Relaxed point defects in Zn2AlO2N (Cmc21)

Each is one defect in a periodic cell, named by the atoms that it adds and removes. Nearby atoms may have rearranged, and its site needn't be the most stable one. Unless it was free, the lattice is the bulk crystal's, which may come from another functional.

Al in place of one O atom (Al13N12O23Zn24, charge +5), loosely relaxed in r2SCAN:
72
Lattice="-9.4798 0 0 -4.7399 -8.3336 0 0 0 10.2434" pbc="T T T"
Zn -4.735 -6.352 0.003
O -9.781 -7.627 0.134
Zn -7.936 -6.383 0.059
Zn -1.585 -0.938 0.063
Al -11.335 -7.709 1.043
N -9.475 -3.875 1.849
N -6.306 -3.852 1.841
N -3.152 -3.865 1.832
O -4.721 -6.374 2.048
O -1.537 -0.911 2.047
O -7.419 -0.601 2
O -7.909 -6.37 2.07
O -11.108 -6.451 2.263
Al -11.07 -4.63 2.52
Al -7.878 -4.601 2.524
Al -4.73 -4.608 2.531
Zn -9.524 -2.062 2.546
Zn -6.318 -7.394 2.619
Zn -6.512 -2.147 2.648
Zn -2.894 -2.145 2.615
Zn -12.918 -7.382 3.059
Zn -9.382 -6.99 3.055
N -11.049 -4.487 4.396
N -7.889 -4.509 4.385
N -4.739 -4.504 4.393
O -9.426 -1.98 4.533
O -6.3 -7.442 4.578
O -6.317 -1.998 4.617
O -3.137 -1.985 4.559
O -12.67 -7.46 4.941
O -9.494 -7.462 4.891
Al -6.31 -3.778 5.101
Al -3.173 -3.758 5.072
Al -9.454 -3.746 5.067
Zn -11.138 -6.267 5.154
Zn -7.735 -6.283 5.177
Zn -4.835 -6.285 5.201
Zn -4.712 -1.073 5.229
Zn -1.531 -0.935 5.177
Zn -7.898 -1.038 5.327
N -3.189 -3.851 6.929
N -9.456 -3.846 6.928
N -6.327 -3.907 6.959
Zn -9.435 -7.402 7.14
O -1.575 -0.879 7.134
O -7.876 -6.35 7.178
O -4.789 -6.345 7.209
O -11.059 -6.332 7.3
O -4.739 -0.943 7.335
O -7.909 -0.941 7.357
Zn -12.717 -7.382 7.495
Al -11.064 -4.472 7.582
Zn -6.334 -2.107 7.591
Zn -9.575 -2.042 7.644
Zn -3.06 -2.038 7.611
Al -7.907 -4.605 7.681
Al -4.745 -4.598 7.683
Zn -6.334 -7.407 7.822
Zn -10.83 -6.267 9.382
N -4.73 -4.519 9.547
N -11.05 -4.409 9.461
N -7.925 -4.557 9.559
Zn -4.69 -1.024 9.62
O -9.537 -2.016 9.707
O -6.323 -2.045 9.678
O -3.102 -2.018 9.684
Zn -7.956 -1.034 9.705
O -6.352 -7.423 9.786
O -12.465 -7.431 9.914
Al -9.481 -3.753 10.218
Al -6.319 -3.789 10.205
Al -3.16 -3.764 10.201

Al in place of one O atom (Al13N12O23Zn24, charge -1), loosely relaxed in r2SCAN:
72
Lattice="-9.4798 0 0 -4.7399 -8.3336 0 0 0 10.2434" pbc="T T T"
Zn -1.619 -0.973 0.063
Zn -4.851 -0.993 0.176
Al -10.99 -7.985 1.776
O -11.489 -6.268 1.794
N -9.497 -3.855 1.833
N -6.354 -3.815 1.821
N -3.184 -3.785 1.839
O -7.939 -6.355 2.043
O -4.928 -6.28 2
O -1.532 -0.957 2.036
O -7.826 -0.646 2.049
Zn -5.759 -2.002 2.437
Al -11.115 -4.602 2.469
Al -7.907 -4.602 2.511
Al -4.766 -4.542 2.497
Zn -9.407 -1.992 2.517
Zn -3.291 -1.862 2.541
Zn -6.425 -7.445 2.602
Zn -13.041 -7.212 2.897
Zn -9.156 -7.71 3.137
N -11.035 -4.554 4.357
N -7.876 -4.501 4.383
N -4.718 -4.507 4.379
O -9.42 -2.016 4.543
O -6.263 -2.018 4.514
O -6.255 -7.448 4.585
O -12.659 -7.413 4.75
O -3.032 -2.057 4.658
Zn -10.983 -6.382 5.095
Al -9.464 -3.771 5.052
Al -3.12 -3.793 5.073
Al -6.301 -3.744 5.05
Zn -7.815 -0.993 5.113
O -9.329 -7.403 5.165
Zn -7.75 -6.282 5.2
Zn -4.774 -6.297 5.197
Zn -4.654 -1.035 5.167
Zn -1.511 -0.961 5.187
N -9.468 -3.858 6.933
N -6.318 -3.88 6.921
N -3.166 -3.877 6.946
O -4.735 -1.005 7.148
O -7.91 -0.944 7.088
O -4.77 -6.355 7.183
O -11.081 -6.333 7.18
O -7.82 -6.335 7.213
O -1.56 -0.923 7.172
Zn -12.648 -7.428 7.639
Zn -9.447 -7.439 7.568
Al -11.06 -4.581 7.62
Zn -6.327 -2.027 7.601
Al -7.891 -4.6 7.659
Al -4.744 -4.599 7.653
Zn -9.468 -2.014 7.663
Zn -3.154 -2.024 7.671
Zn -6.317 -7.431 7.82
N -7.935 -4.524 9.529
N -4.752 -4.498 9.524
N -11.081 -4.42 9.486
O -12.701 -7.448 9.616
O -9.493 -7.445 9.58
O -6.404 -2.087 9.566
O -9.478 -1.984 9.718
O -3.215 -1.964 9.696
O -6.344 -7.443 9.78
Zn -11.086 -6.315 9.94
Zn -7.98 -6.386 10.235
Zn -4.747 -6.351 10.221
Al -6.355 -3.769 10.187
Al -9.491 -3.741 10.202
Al -3.19 -3.71 10.215
Zn -7.868 -0.963 10.219

Al in place of one O atom (Al13N12O23Zn24, charge -3), loosely relaxed in r2SCAN:
72
Lattice="-9.4798 0 0 -4.7399 -8.3336 0 0 0 10.2434" pbc="T T T"
Zn -10.948 -6.458 -0.001
Zn -4.723 -6.394 0.062
Zn -7.796 -1.01 0.113
Zn -1.644 -1.007 0.098
N -6.297 -3.806 1.827
N -3.176 -3.83 1.821
N -9.484 -3.841 1.868
O -11.145 -6.205 2.012
O -7.782 -6.17 1.98
Al -4.796 -0.417 2.011
O -4.75 -6.356 2.079
O -8.034 -0.963 2.054
O -1.514 -0.972 2.051
Al -4.743 -4.586 2.517
Al -11.1 -4.519 2.517
Al -7.853 -4.497 2.506
Zn -3.223 -1.99 2.55
Zn -6.426 -7.45 2.567
Zn -12.56 -7.445 2.567
Zn -9.509 -2.029 2.623
Zn -6.316 -1.977 2.599
Zn -9.42 -6.831 3.103
N -11.061 -4.488 4.405
N -7.905 -4.501 4.396
N -4.743 -4.496 4.407
O -12.67 -7.439 4.581
O -6.282 -7.443 4.578
Zn -4.758 -0.867 4.642
O -6.414 -2.059 4.73
O -9.481 -2.029 4.66
O -3.084 -2.045 4.681
Zn -4.735 -6.35 5.101
Al -9.481 -3.772 5.124
Al -6.323 -3.775 5.125
Al -3.165 -3.762 5.116
O -9.477 -7.243 5.18
Zn -11.195 -6.304 5.174
Zn -7.751 -6.311 5.183
Zn -7.914 -0.934 5.187
Zn -1.577 -0.941 5.183
N -9.48 -3.904 6.995
N -6.314 -3.924 6.983
N -3.162 -3.917 6.974
O -4.742 -1.01 6.956
O -4.742 -6.395 7.15
O -11.188 -6.343 7.176
O -7.779 -6.337 7.179
O -7.939 -0.937 7.166
O -1.549 -0.93 7.162
Zn -9.483 -7.435 7.343
Zn -6.298 -2.014 7.525
Zn -3.186 -2.012 7.524
Al -4.736 -4.655 7.668
Al -11.072 -4.637 7.702
Al -7.887 -4.631 7.705
Zn -9.488 -2.039 7.722
Zn -12.665 -7.448 7.818
Zn -6.3 -7.443 7.815
O -9.464 -7.382 9.308
N -4.735 -4.556 9.537
O -6.326 -2.073 9.541
O -3.104 -2.09 9.531
N -11.044 -4.543 9.561
N -7.899 -4.528 9.561
O -9.464 -2.019 9.734
O -12.632 -7.474 9.768
O -6.303 -7.468 9.766
Zn -4.694 -0.932 10.032
Zn -7.98 -6.447 10.232
Al -9.474 -3.767 10.233
Al -6.309 -3.758 10.198
Al -3.154 -3.775 10.192

Al in place of one O atom (Al13N12O23Zn24, charge +2, atomic moments summing to 0.6 μB), loosely relaxed in r2SCAN:
72
Lattice="-9.4798 0 0 -4.7399 -8.3336 0 0 0 10.2434" pbc="T T T"
Zn -4.693 -6.347 0.037
Al -3.175 -3.705 0.003
Zn -1.599 -0.939 0.076
Zn -4.773 -0.906 0.294
Al -11.611 -7.971 1.278
N -9.495 -3.857 1.847
N -6.334 -3.795 1.851
N -3.162 -3.839 1.867
O -7.952 -6.385 2.015
O -4.793 -6.329 2.089
O -1.555 -0.934 2.051
O -11.232 -6.486 2.17
O -7.839 -0.688 2.31
Al -11.077 -4.649 2.52
Al -7.916 -4.613 2.523
Al -4.756 -4.558 2.536
Zn -9.435 -1.987 2.527
Zn -3.204 -1.953 2.543
Zn -9.292 -7.789 2.553
Zn -6.378 -7.416 2.613
Zn -6.162 -1.957 2.565
Zn -12.994 -7.21 3.209
N -11.049 -4.537 4.401
N -7.886 -4.513 4.39
N -4.726 -4.514 4.411
O -9.441 -7.493 4.506
O -6.294 -7.448 4.592
O -9.443 -2.001 4.589
O -6.28 -2.005 4.592
O -3.097 -2.031 4.576
O -12.638 -7.446 5.06
Zn -10.915 -6.354 5.089
Zn -7.896 -6.361 5.073
Al -9.466 -3.765 5.056
Al -6.313 -3.764 5.076
Al -3.141 -3.767 5.087
Zn -4.657 -0.991 5.15
Zn -7.862 -1.075 5.238
Zn -1.559 -0.961 5.173
Zn -4.904 -6.262 5.257
N -9.461 -3.856 6.927
N -6.298 -3.886 6.948
N -3.171 -3.839 6.966
O -7.87 -6.343 7.113
O -4.705 -0.924 7.096
O -10.997 -6.331 7.23
O -4.769 -6.347 7.248
O -1.611 -0.892 7.155
Zn -12.623 -7.363 7.267
O -7.884 -0.955 7.351
Al -7.889 -4.597 7.637
Al -11.055 -4.535 7.603
Zn -6.175 -2.067 7.598
Zn -9.603 -2.047 7.593
Zn -9.379 -7.445 7.668
Al -4.727 -4.591 7.701
Zn -3.166 -1.998 7.727
Zn -6.349 -7.405 7.808
N -7.903 -4.477 9.517
N -11.071 -4.383 9.485
Zn -7.904 -1.038 9.463
N -4.723 -4.512 9.57
O -9.408 -7.442 9.651
Zn -10.908 -6.241 9.718
O -9.531 -1.988 9.675
O -6.242 -2.012 9.66
O -6.261 -7.419 9.769
O -3.233 -1.936 9.78
O -12.481 -7.498 10.037
Zn -7.856 -6.324 10.228
Al -9.473 -3.719 10.22
Al -6.315 -3.743 10.212

Al in place of one O atom (Al13N12O23Zn24, charge +4, atomic moments summing to 0.5 μB), loosely relaxed in r2SCAN:
72
Lattice="-9.4798 0 0 -4.7399 -8.3336 0 0 0 10.2434" pbc="T T T"
Zn -4.73 -6.355 0.009
O -9.787 -7.609 0.105
Zn -7.929 -6.37 0.08
Zn -1.601 -0.939 0.085
Al -11.319 -7.74 1.072
N -3.146 -3.857 1.85
N -9.48 -3.862 1.856
N -6.313 -3.827 1.856
O -7.547 -0.643 1.937
O -4.743 -6.359 2.048
O -7.937 -6.366 2.091
O -1.551 -0.914 2.059
O -11.111 -6.484 2.292
Al -11.056 -4.639 2.538
Al -7.894 -4.592 2.545
Al -4.736 -4.593 2.536
Zn -9.502 -2.033 2.545
Zn -6.34 -7.39 2.616
Zn -3.056 -2.052 2.585
Zn -6.322 -2.042 2.615
Zn -9.336 -7.444 2.904
Zn -12.934 -7.378 3.041
N -11.044 -4.483 4.409
N -7.888 -4.482 4.398
N -4.732 -4.502 4.403
O -9.424 -1.969 4.546
O -6.294 -7.428 4.581
O -6.31 -1.991 4.627
O -3.123 -1.991 4.586
O -12.662 -7.453 4.92
O -9.467 -7.457 4.879
Zn -11.088 -6.293 5.071
Zn -7.783 -6.285 5.109
Al -6.31 -3.769 5.097
Al -3.16 -3.756 5.074
Al -9.455 -3.733 5.071
Zn -4.827 -6.283 5.211
Zn -4.702 -1.065 5.216
Zn -1.531 -0.929 5.162
Zn -7.888 -1.03 5.318
N -3.189 -3.851 6.936
N -9.452 -3.832 6.938
N -6.316 -3.894 6.962
Zn -9.43 -7.392 7.125
O -1.572 -0.871 7.131
O -7.869 -6.337 7.153
O -4.778 -6.345 7.224
O -11.052 -6.327 7.299
O -7.905 -0.934 7.34
O -4.733 -0.933 7.347
Zn -12.7 -7.382 7.517
Al -11.06 -4.474 7.577
Zn -6.335 -2.09 7.598
Zn -3.06 -2.031 7.603
Al -7.898 -4.6 7.672
Al -4.741 -4.593 7.691
Zn -9.562 -2.022 7.653
Zn -6.346 -7.397 7.815
Zn -10.841 -6.262 9.393
N -11.053 -4.404 9.461
N -7.925 -4.551 9.556
N -4.73 -4.516 9.559
Zn -4.693 -1.022 9.643
O -9.555 -2.019 9.707
O -6.331 -2.046 9.678
O -3.106 -2.019 9.678
O -6.355 -7.424 9.783
Zn -7.971 -1.058 9.832
O -12.458 -7.437 9.927
Al -9.485 -3.757 10.23
Al -6.322 -3.787 10.223
Al -3.157 -3.76 10.219

Al in place of one O atom (Al13N12O23Zn24, charge -2, atomic moments summing to 0.6 μB), loosely relaxed in r2SCAN:
72
Lattice="-9.4798 0 0 -4.7399 -8.3336 0 0 0 10.2434" pbc="T T T"
Zn -4.72 -6.387 0.057
Zn -7.797 -1.002 0.088
Zn -1.635 -1.005 0.081
N -6.311 -3.881 1.814
N -3.181 -3.833 1.819
N -9.477 -3.827 1.87
O -7.863 -6.259 2.031
O -11.16 -6.185 2.003
Al -4.847 -0.47 1.973
O -4.742 -6.373 2.08
O -7.947 -0.971 2.061
O -1.565 -0.964 2.051
Al -7.878 -4.551 2.515
Al -4.732 -4.604 2.522
Al -11.098 -4.502 2.515
Zn -12.556 -7.432 2.578
Zn -6.384 -7.432 2.573
Zn -6.338 -2.102 2.625
Zn -9.499 -2 2.594
Zn -3.256 -2.018 2.577
Zn -9.538 -6.894 3.11
N -11.052 -4.482 4.401
N -7.897 -4.489 4.398
N -4.734 -4.497 4.408
O -12.667 -7.437 4.58
O -6.29 -7.444 4.57
O -9.465 -2.015 4.632
O -6.388 -2.042 4.68
O -3.068 -2.036 4.681
Zn -4.724 -0.868 4.731
O -9.47 -7.225 5.141
Zn -4.738 -6.352 5.109
Al -9.474 -3.759 5.12
Al -6.314 -3.769 5.119
Al -3.155 -3.759 5.117
Zn -11.204 -6.288 5.187
Zn -7.747 -6.293 5.184
Zn -7.905 -0.931 5.188
Zn -1.552 -0.939 5.19
N -9.472 -3.888 6.994
N -6.31 -3.911 6.974
N -3.16 -3.905 6.975
O -4.737 -0.993 6.957
O -4.741 -6.393 7.153
O -11.174 -6.336 7.179
O -7.785 -6.336 7.179
O -7.926 -0.926 7.16
O -1.539 -0.919 7.166
Zn -9.48 -7.419 7.362
Zn -6.297 -2.01 7.524
Zn -3.173 -2.003 7.525
Al -11.066 -4.622 7.699
Al -7.882 -4.624 7.699
Al -4.733 -4.649 7.666
Zn -9.475 -2.029 7.721
Zn -12.658 -7.438 7.817
Zn -6.305 -7.432 7.822
O -9.46 -7.378 9.333
N -4.729 -4.554 9.535
O -6.337 -2.082 9.541
O -3.107 -2.071 9.541
N -11.041 -4.529 9.558
N -7.907 -4.53 9.561
O -9.46 -2.006 9.743
O -12.632 -7.469 9.772
O -6.313 -7.462 9.786
Zn -4.713 -0.94 9.981
Zn -10.955 -6.438 10.238
Zn -7.981 -6.428 10.23
Al -9.475 -3.759 10.235
Al -6.311 -3.773 10.184
Al -3.152 -3.766 10.191

Al in place of one N atom (Al13N11O24Zn24, charge +2), loosely relaxed in r2SCAN:
72
Lattice="-9.4798 0 0 -4.7399 -8.3336 0 0 0 10.2434" pbc="T T T"
Zn -7.924 -0.967 0.094
Zn -1.541 -0.956 0.084
Zn -4.724 -0.886 0.069
Al -9.454 -6.195 1.173
N -6.348 -3.886 1.832
N -3.164 -3.866 1.838
O -4.735 -6.365 2.018
O -1.586 -0.923 2.04
O -7.946 -0.932 2.056
O -4.771 -0.938 2.056
O -10.911 -6.385 2.191
O -8.055 -6.498 2.265
Al -4.744 -4.613 2.525
Zn -9.527 -2.169 2.469
Zn -6.376 -2.024 2.546
Zn -3.146 -2.008 2.546
Zn -12.634 -7.424 2.618
Zn -6.281 -7.446 2.634
Al -7.875 -4.64 2.561
Al -11.091 -4.542 2.586
Zn -9.433 -7.789 3.195
N -11.065 -4.466 4.436
N -7.907 -4.474 4.41
N -4.74 -4.463 4.382
O -9.47 -1.96 4.545
O -12.611 -7.394 4.6
O -6.324 -7.397 4.621
O -6.292 -1.955 4.575
O -3.189 -1.95 4.588
O -9.485 -7.431 5.031
Zn -4.727 -6.309 5.056
Al -9.482 -3.683 5.068
Al -6.307 -3.702 5.07
Al -3.18 -3.697 5.088
Zn -7.904 -0.935 5.121
Zn -1.563 -0.945 5.122
Zn -11.105 -6.282 5.178
Zn -7.845 -6.288 5.176
Zn -4.746 -1.062 5.406
N -9.481 -3.795 6.929
N -6.293 -3.775 6.932
N -3.174 -3.779 6.953
O -4.75 -6.285 7.094
O -7.895 -0.925 7.106
O -1.584 -0.926 7.107
O -11.105 -6.284 7.297
O -7.875 -6.277 7.273
O -4.743 -0.878 7.354
Zn -12.747 -7.433 7.609
Zn -6.246 -7.428 7.601
Zn -9.483 -7.333 7.602
Al -11.064 -4.472 7.607
Al -7.884 -4.464 7.58
Al -4.738 -4.547 7.632
Zn -9.481 -1.963 7.676
Zn -6.351 -1.971 7.741
Zn -3.135 -1.966 7.738
N -7.839 -4.333 9.44
N -4.732 -4.479 9.517
N -11.085 -4.376 9.494
O -12.723 -7.491 9.629
O -6.251 -7.476 9.617
Zn -11.323 -6.261 9.67
Zn -7.631 -6.215 9.685
O -9.472 -2.03 9.716
O -6.289 -1.927 9.764
O -3.166 -1.936 9.759
O -9.489 -7.257 9.946
Zn -4.742 -6.328 10.229
Al -9.456 -3.783 10.232
Al -6.279 -3.68 10.211
Al -3.185 -3.686 10.22

Al in place of one N atom (Al13N11O24Zn24, charge +4), loosely relaxed in r2SCAN:
72
Lattice="-9.4798 0 0 -4.7399 -8.3336 0 0 0 10.2434" pbc="T T T"
Zn -4.743 -6.36 0.004
Al -6.297 -3.727 0.065
Al -3.168 -3.733 0.076
Zn -7.911 -1.043 0.138
Zn -1.556 -1.04 0.132
Zn -4.731 -0.888 0.096
Al -9.535 -5.635 0.818
N -6.319 -3.81 1.927
N -3.162 -3.809 1.937
O -4.746 -6.331 2.023
O -10.86 -6.153 1.994
O -8.158 -6.128 1.953
O -7.94 -0.96 2.088
O -1.536 -0.963 2.083
O -4.734 -0.839 2.053
Zn -9.478 -2.201 2.543
Zn -12.659 -7.412 2.558
Zn -6.287 -7.425 2.565
Al -4.744 -4.584 2.6
Zn -6.281 -1.95 2.616
Zn -3.193 -1.949 2.618
Al -11.153 -4.505 2.747
Al -7.821 -4.501 2.724
Zn -9.481 -7.46 2.868
O -12.619 -7.398 4.521
O -6.347 -7.395 4.516
N -4.735 -4.484 4.46
N -11.057 -4.483 4.592
N -7.9 -4.48 4.573
O -9.467 -2.012 4.633
O -6.26 -1.984 4.627
O -3.187 -1.986 4.633
O -9.482 -7.424 4.783
Zn -7.855 -0.933 5.042
Zn -1.591 -0.928 5.04
Zn -4.74 -6.342 5.057
Zn -11.096 -6.365 5.173
Zn -7.868 -6.357 5.168
Al -9.475 -3.711 5.224
Al -6.277 -3.71 5.172
Al -3.2 -3.709 5.183
Zn -4.723 -0.97 5.327
N -6.289 -3.812 7.044
O -7.821 -0.925 7.025
O -1.654 -0.917 7.024
O -4.756 -6.309 7.108
N -3.178 -3.816 7.056
N -9.475 -3.802 7.239
O -11.106 -6.374 7.287
O -7.877 -6.367 7.262
O -4.736 -0.891 7.314
Zn -9.481 -1.76 7.461
Zn -12.777 -7.477 7.596
Zn -6.23 -7.463 7.608
Al -11.14 -4.621 7.63
Al -7.801 -4.622 7.63
Zn -9.479 -7.387 7.69
Al -4.737 -4.588 7.715
Zn -6.32 -1.975 7.746
Zn -3.155 -1.974 7.745
Al -9.47 -3.61 9.31
O -12.819 -7.606 9.615
O -6.171 -7.593 9.624
N -7.927 -4.554 9.624
N -4.73 -4.515 9.6
O -9.476 -1.913 9.559
Zn -11.397 -6.481 9.694
N -10.997 -4.582 9.661
Zn -7.574 -6.447 9.794
O -6.298 -1.989 9.777
O -3.162 -1.998 9.777
O -9.492 -7.158 9.937

Al in place of one N atom (Al13N11O24Zn24, charge +6), loosely relaxed in r2SCAN:
72
Lattice="-9.4798 0 0 -4.7399 -8.3336 0 0 0 10.2434" pbc="T T T"
Zn -4.742 -6.356 0
Al -6.306 -3.736 0.043
Al -3.161 -3.738 0.048
Zn -7.898 -1.044 0.073
Zn -1.575 -1.036 0.07
Zn -4.735 -0.912 0.075
Al -9.514 -5.689 0.69
O -8.211 -6.061 1.946
N -6.314 -3.783 1.912
N -3.159 -3.787 1.916
O -4.749 -6.298 2.032
O -10.81 -6.101 1.959
O -7.869 -0.884 2.035
O -1.608 -0.886 2.033
O -4.735 -0.829 2.034
Zn -12.637 -7.357 2.536
Zn -6.318 -7.366 2.546
Al -4.74 -4.538 2.581
Zn -6.267 -1.932 2.619
Zn -3.211 -1.937 2.616
Al -11.403 -4.686 2.838
Al -7.566 -4.672 2.822
Zn -9.478 -1.489 2.829
Zn -9.489 -7.463 2.859
N -4.734 -4.45 4.442
O -12.605 -7.358 4.488
O -6.356 -7.356 4.491
N -11.047 -4.464 4.585
N -7.905 -4.453 4.576
O -6.269 -1.959 4.62
O -3.183 -1.965 4.618
O -9.472 -1.951 4.689
O -9.482 -7.409 4.764
Zn -4.737 -6.312 5.049
Zn -7.793 -0.865 5.123
Zn -1.668 -0.864 5.12
Zn -11.072 -6.366 5.223
Zn -7.893 -6.357 5.202
Al -9.477 -3.676 5.232
Al -6.265 -3.668 5.197
Al -3.205 -3.671 5.201
Zn -4.721 -0.952 5.325
O -4.751 -6.29 7.079
N -6.294 -3.808 7.052
N -3.176 -3.81 7.057
O -7.819 -0.909 7.065
O -1.657 -0.902 7.065
N -9.479 -3.783 7.237
O -11.098 -6.369 7.285
O -7.88 -6.36 7.262
O -4.736 -0.898 7.294
Zn -9.481 -1.733 7.484
Zn -12.79 -7.454 7.602
Zn -6.207 -7.441 7.601
Al -11.141 -4.618 7.618
Al -7.808 -4.615 7.62
Zn -9.479 -7.408 7.714
Al -4.736 -4.58 7.716
Zn -6.311 -1.97 7.748
Zn -3.164 -1.971 7.746
Al -9.472 -3.607 9.265
O -12.832 -7.6 9.614
O -6.145 -7.59 9.615
N -4.732 -4.519 9.6
O -9.48 -1.93 9.598
Zn -11.416 -6.482 9.651
Zn -7.555 -6.466 9.699
N -10.965 -4.599 9.687
N -7.968 -4.583 9.663
O -6.302 -2.007 9.768
O -3.164 -2.011 9.768
O -9.486 -7.2 9.89

Al in place of one N atom (Al13N11O24Zn24, charge -2), loosely relaxed in r2SCAN:
72
Lattice="-9.4798 0 0 -4.7399 -8.3336 0 0 0 10.2434" pbc="T T T"
Zn -11.086 -6.37 0.045
Zn -4.701 -0.952 0.025
Zn -7.885 -0.991 0.11
N -3.328 -3.954 1.803
N -6.301 -3.887 1.804
O -1.41 -0.918 1.786
O -7.08 -0.583 1.872
O -4.784 -6.435 2.035
O -7.941 -6.254 2.007
O -4.341 -0.874 1.991
O -11.011 -6.189 2.061
Al -9.916 -2.452 2.076
Zn -5.805 -2.065 2.303
Al -7.971 -4.462 2.446
Zn -6.409 -7.477 2.545
Al -4.815 -4.708 2.534
Zn -9.512 -7.382 2.558
Zn -12.593 -7.319 2.59
Al -11.213 -4.483 2.619
Zn -2.924 -2.11 2.579
Zn -8.079 -1.814 3.156
N -7.993 -4.49 4.358
N -4.824 -4.537 4.398
O -9.552 -7.464 4.542
O -6.41 -7.476 4.533
N -11.155 -4.554 4.496
O -6.418 -2.019 4.496
O -12.702 -7.433 4.572
O -3.234 -2.057 4.614
Zn -7.974 -6.364 5.033
Zn -11.099 -6.397 5.14
Zn -4.836 -6.404 5.085
Al -6.399 -3.773 5.056
Al -3.252 -3.798 5.121
Al -9.565 -3.749 5.111
O -9.461 -1.954 5.128
Zn -4.798 -0.969 5.125
Zn -1.652 -0.973 5.173
Zn -7.882 -0.817 5.43
N -6.374 -3.882 6.925
N -9.54 -3.965 6.989
N -3.221 -3.906 6.977
O -7.969 -6.394 7.078
O -4.801 -6.385 7.115
O -4.804 -0.951 7.105
O -11.136 -6.409 7.17
O -1.679 -0.943 7.186
O -7.891 -0.914 7.337
Zn -9.531 -2.043 7.536
Al -7.943 -4.661 7.602
Al -4.8 -4.646 7.628
Zn -3.241 -2.045 7.639
Zn -9.537 -7.439 7.724
Zn -6.395 -7.414 7.679
Al -11.119 -4.662 7.654
Zn -6.337 -2.055 7.706
Zn -12.721 -7.381 7.836
N -7.889 -4.551 9.459
N -4.772 -4.554 9.485
N -11.082 -4.538 9.522
O -6.373 -7.416 9.645
O -9.446 -2.009 9.62
O -9.52 -7.444 9.702
O -6.28 -2.052 9.717
O -3.186 -2.073 9.662
O -12.679 -7.436 9.783
Al -9.459 -3.777 10.105
Zn -1.601 -0.96 10.07
Zn -7.938 -6.373 10.235
Zn -4.794 -6.387 10.237
Al -6.332 -3.802 10.172
Al -3.2 -3.81 10.195

Al in place of one N atom (Al13N11O24Zn24, charge +3, atomic moments summing to 0.5 μB), loosely relaxed in r2SCAN:
72
Lattice="-9.4798 0 0 -4.7399 -8.3336 0 0 0 10.2434" pbc="T T T"
Zn -7.895 -0.967 0.076
Zn -1.546 -0.966 0.078
Zn -4.728 -0.89 0.065
Al -9.482 -6.183 1.15
N -6.329 -3.864 1.845
N -3.167 -3.854 1.85
O -4.743 -6.366 2.021
O -7.922 -0.937 2.041
O -1.565 -0.938 2.041
O -4.746 -0.892 2.056
O -10.91 -6.37 2.182
O -8.068 -6.404 2.204
Al -4.745 -4.614 2.541
Zn -9.484 -2.123 2.489
Zn -12.652 -7.431 2.614
Zn -6.296 -7.44 2.619
Al -11.142 -4.575 2.619
Al -7.825 -4.604 2.613
Zn -6.337 -2.007 2.551
Zn -3.151 -1.999 2.553
Zn -9.45 -7.755 3.199
N -11.069 -4.462 4.45
N -7.898 -4.467 4.443
N -4.741 -4.464 4.397
O -9.468 -1.976 4.526
O -12.617 -7.402 4.587
O -6.337 -7.408 4.592
O -6.281 -1.951 4.579
O -3.186 -1.949 4.584
O -9.481 -7.415 5.029
Zn -4.736 -6.316 5.049
Al -9.481 -3.692 5.088
Al -6.298 -3.694 5.096
Al -3.187 -3.692 5.104
Zn -7.898 -0.941 5.118
Zn -1.562 -0.949 5.119
Zn -11.128 -6.284 5.182
Zn -7.825 -6.286 5.187
Zn -4.735 -1.058 5.405
N -9.481 -3.796 6.95
N -6.302 -3.776 6.959
N -3.183 -3.776 6.967
O -4.755 -6.287 7.085
O -7.897 -0.928 7.099
O -1.585 -0.932 7.099
O -11.119 -6.284 7.295
O -7.869 -6.289 7.286
O -4.743 -0.874 7.355
Zn -9.495 -7.331 7.538
Zn -12.762 -7.44 7.6
Zn -6.227 -7.443 7.597
Al -4.744 -4.553 7.643
Al -11.074 -4.471 7.604
Al -7.888 -4.475 7.599
Zn -9.481 -1.955 7.665
Zn -6.348 -1.965 7.739
Zn -3.139 -1.964 7.742
N -4.736 -4.491 9.529
N -11.09 -4.398 9.503
N -7.861 -4.395 9.491
O -12.728 -7.5 9.622
O -6.231 -7.5 9.619
Zn -11.328 -6.283 9.624
Zn -7.631 -6.28 9.628
O -9.464 -2.02 9.724
O -6.284 -1.948 9.763
O -3.168 -1.942 9.767
O -9.482 -7.242 9.955
Zn -4.74 -6.335 10.231
Al -9.473 -3.755 10.162
Al -6.283 -3.698 10.224
Al -3.193 -3.694 10.229
